Relaxed point defects in Ni6SiB2 (Immm)

Each is one defect in a periodic cell, named by the atoms that it adds and removes. Nearby atoms may have rearranged, and its site needn't be the most stable one. Unless it was free, the lattice is the bulk crystal's, which may come from another functional.

One interstitial Mg atom (B16MgNi48Si8), relaxed in r2SCAN with the lattice free:
73
Lattice="6.5889 6.7616 0.0588 6.5889 -6.7616 0.0588 6.5222 0 -7.7282" pbc="T T T"
Si 13.069 0.024 -7.653
Si 9.803 3.378 -7.656
Si 13.069 6.731 -7.653
Ni 11.135 -1.211 -7.614
Ni 15.037 -1.248 -7.559
Ni 8.448 1.242 -7.618
Ni 17.724 1.204 -7.556
B 13.087 -4.592 -7.473
B 13.087 -2.176 -7.473
B 9.748 -0.025 -6.754
B 16.337 0.019 -6.695
Ni 14.298 3.378 -6.486
Ni 11.825 3.378 -6.409
Ni 14.314 -3.384 -6.144
Ni 11.767 -3.384 -5.962
Ni 6.587 -1.316 -5.942
Ni 13.176 1.309 -5.884
Ni 9.688 -4.724 -5.751
Ni 9.689 -2.043 -5.751
Ni 6.537 1.271 -5.768
Ni 13.126 -1.277 -5.709
Ni 9.766 2.057 -5.683
Ni 9.766 4.699 -5.683
Ni 11.047 -6.685 -5.206
Ni 11.047 -0.083 -5.206
Ni 8.577 0.03 -5.097
Ni 15.166 -0.037 -5.038
B 13.115 3.378 -4.877
B 13.132 -3.384 -4.587
Ni 11.699 1.973 -4.184
Ni 11.699 4.783 -4.184
Si 9.909 -3.384 -3.958
Ni 7.847 -2.084 -3.971
Ni 14.436 2.077 -3.912
B 9.833 -5.72 -3.835
B 9.833 -1.048 -3.835
Si 6.542 -0.069 -3.793
B 9.841 1.058 -3.819
Ni 7.901 2.112 -3.783
Si 9.862 3.378 -3.806
Ni 7.901 4.643 -3.783
B 9.841 5.697 -3.818
Ni 11.778 -4.673 -3.721
Ni 11.778 -2.095 -3.721
Si 13.131 0.063 -3.734
B 6.528 3.378 -2.835
Mg 5.981 -3.384 -2.671
B 8.334 -3.384 -2.576
Ni 4.499 0.002 -2.593
Ni 11.088 -0.008 -2.534
Ni 8.631 0.05 -2.492
Ni 15.22 -0.056 -2.434
Ni 9.748 -4.676 -1.955
Ni 9.748 -2.092 -1.955
Ni 10.032 2.094 -1.942
Ni 10.032 4.661 -1.942
Ni 13.125 -1.316 -1.759
Ni 6.536 1.31 -1.817
Ni 6.641 -1.277 -1.704
Ni 13.229 1.271 -1.646
Ni 5.295 3.378 -1.253
Ni 7.827 3.378 -1.326
B 3.288 0.021 -0.938
B 9.877 -0.028 -0.879
Ni 7.78 -3.384 -0.808
Ni 5.274 -3.384 -0.582
Ni 1.93 -1.283 -0.105
Ni 4.583 1.289 0.038
Ni 8.519 1.276 -0.047
B 6.549 2.298 -0.007
B 6.549 4.457 -0.007
Ni 11.172 -1.296 0.097
Si 9.77 3.378 0.079
